Relaxed structures: NbBSe

A uniaxial stress strained NbBSe along [1-100]. Positive strain is tensile. Indices refer to the conventional cell of the ordered crystal (R-3m). The atoms and the rest of the lattice relaxed, so that the only stress is the imposed one.

NbBSe (R-3m), relaxed in HSE06+D3(BJ):
{"group": "R-3m", "cell": {"a": 3.191, "c": 28.695}, "sites": [["B", "6c", 0, 0, 0.3335], ["Nb", "6c", 0, 0, 0.054], ["Se", "6c", 0, 0, 0.2176]]}

NbBSe (R-3m), -0.75% uniaxial strain along [1-100], relaxed in r2SCAN+D3(BJ):
{"group": "C2/m", "cell": {"a": 5.567, "b": 3.243, "c": 10.073, "beta": 100.65}, "sites": [["B", "4i", 0.1661, 0.5, 0.9991], ["Nb", "4i", 0.0524, 0, 0.1576], ["Se", "4i", 0.2216, 0, 0.6616]]}

NbBSe (R-3m), -0.75% uniaxial strain along [1-100], relaxed in rVV10:
{"group": "C2/m", "cell": {"a": 5.617, "b": 3.273, "c": 10.22, "beta": 100.59}, "sites": [["B", "4i", 0.1661, 0.5, 0.9993], ["Nb", "4i", 0.0521, 0, 0.1567], ["Se", "4i", 0.2213, 0, 0.6607]]}

NbBSe (R-3m), -0.75% uniaxial strain along [1-100], relaxed in r2SCAN+rVV10:
{"group": "C2/m", "cell": {"a": 5.581, "b": 3.251, "c": 10.137, "beta": 100.6}, "sites": [["B", "4i", 0.166, 0.5, 0.9991], ["Nb", "4i", 0.0521, 0, 0.1568], ["Se", "4i", 0.2224, 0, 0.6634]]}

NbBSe (R-3m), -0.75% uniaxial strain along [1-100], relaxed in HSE06+D3(BJ):
{"group": "C2/m", "cell": {"a": 5.485, "b": 3.195, "c": 9.753, "beta": 100.84}, "sites": [["B", "4i", 0.1663, 0.5, 0.9995], ["Nb", "4i", 0.0539, 0, 0.1621], ["Se", "4i", 0.2186, 0, 0.6525]]}

NbBSe (R-3m), +0.75% uniaxial strain along [1-100], relaxed in r2SCAN+D3(BJ):
{"group": "C2/m", "cell": {"a": 5.651, "b": 3.234, "c": 10.049, "beta": 100.77}, "sites": [["B", "4i", 0.1667, 0.5, 0.999], ["Nb", "4i", 0.0527, 0, 0.1575], ["Se", "4i", 0.2196, 0, 0.662]]}

NbBSe (R-3m), +0.75% uniaxial strain along [1-100], relaxed in rVV10:
{"group": "C2/m", "cell": {"a": 5.702, "b": 3.262, "c": 10.192, "beta": 100.72}, "sites": [["B", "4i", 0.1669, 0.5, 0.9992], ["Nb", "4i", 0.0524, 0, 0.1566], ["Se", "4i", 0.2192, 0, 0.6609]]}

NbBSe (R-3m), +0.75% uniaxial strain along [1-100], relaxed in r2SCAN+rVV10:
{"group": "C2/m", "cell": {"a": 5.665, "b": 3.241, "c": 10.111, "beta": 100.73}, "sites": [["B", "4i", 0.1667, 0.5, 0.999], ["Nb", "4i", 0.0525, 0, 0.1568], ["Se", "4i", 0.2201, 0, 0.6636]]}

NbBSe (R-3m), +0.75% uniaxial strain along [1-100], relaxed in HSE06+D3(BJ):
{"group": "C2/m", "cell": {"a": 5.568, "b": 3.187, "c": 9.735, "beta": 100.93}, "sites": [["B", "4i", 0.1668, 0.5, 0.9994], ["Nb", "4i", 0.054, 0, 0.162], ["Se", "4i", 0.2169, 0, 0.6533]]}

NbBSe (R-3m), +1.5% uniaxial strain along [1-100], relaxed in r2SCAN+D3(BJ):
{"group": "C2/m", "cell": {"a": 5.693, "b": 3.229, "c": 10.037, "beta": 100.83}, "sites": [["B", "4i", 0.1672, 0.5, 0.9989], ["Nb", "4i", 0.053, 0, 0.1575], ["Se", "4i", 0.2186, 0, 0.6621]]}

NbBSe (R-3m), +1.5% uniaxial strain along [1-100], relaxed in rVV10:
{"group": "C2/m", "cell": {"a": 5.744, "b": 3.257, "c": 10.178, "beta": 100.79}, "sites": [["B", "4i", 0.1674, 0.5, 0.9991], ["Nb", "4i", 0.0527, 0, 0.1566], ["Se", "4i", 0.2181, 0, 0.661]]}

NbBSe (R-3m), +1.5% uniaxial strain along [1-100], relaxed in r2SCAN+rVV10:
{"group": "C2/m", "cell": {"a": 5.707, "b": 3.236, "c": 10.098, "beta": 100.8}, "sites": [["B", "4i", 0.1672, 0.5, 0.9989], ["Nb", "4i", 0.0527, 0, 0.1568], ["Se", "4i", 0.2191, 0, 0.6638]]}

NbBSe (R-3m), +1.5% uniaxial strain along [1-100], relaxed in HSE06+D3(BJ):
{"group": "C2/m", "cell": {"a": 5.61, "b": 3.184, "c": 9.724, "beta": 100.98}, "sites": [["B", "4i", 0.1671, 0.5, 0.9994], ["Nb", "4i", 0.0542, 0, 0.1619], ["Se", "4i", 0.2161, 0, 0.6535]]}

NbBSe (R-3m), +1.5% uniaxial strain along [1-100], other dimensions held, relaxed in r2SCAN+D3(BJ):
{"group": "C2/m", "cell": {"a": 5.693, "b": 3.238, "c": 10.067, "beta": 100.87}, "sites": [["B", "4i", 0.167, 0.5, 0.9989], ["Nb", "4i", 0.053, 0, 0.157], ["Se", "4i", 0.2188, 0, 0.6632]]}

NbBSe (R-3m), +1.5% uniaxial strain along [1-100], other dimensions held, relaxed in rVV10:
{"group": "C2/m", "cell": {"a": 5.744, "b": 3.267, "c": 10.212, "beta": 100.81}, "sites": [["B", "4i", 0.1672, 0.5, 0.9991], ["Nb", "4i", 0.0526, 0, 0.1561], ["Se", "4i", 0.2185, 0, 0.6622]]}

NbBSe (R-3m), +1.5% uniaxial strain along [1-100], other dimensions held, relaxed in r2SCAN+rVV10:
{"group": "C2/m", "cell": {"a": 5.707, "b": 3.246, "c": 10.13, "beta": 100.82}, "sites": [["B", "4i", 0.167, 0.5, 0.9989], ["Nb", "4i", 0.0527, 0, 0.1562], ["Se", "4i", 0.2194, 0, 0.6649]]}

NbBSe (R-3m), +1.5% uniaxial strain along [1-100], other dimensions held, relaxed in HSE06+D3(BJ):
{"group": "C2/m", "cell": {"a": 5.61, "b": 3.191, "c": 9.75, "beta": 101.06}, "sites": [["B", "4i", 0.167, 0.5, 0.9994], ["Nb", "4i", 0.0544, 0, 0.1615], ["Se", "4i", 0.2158, 0, 0.6544]]}
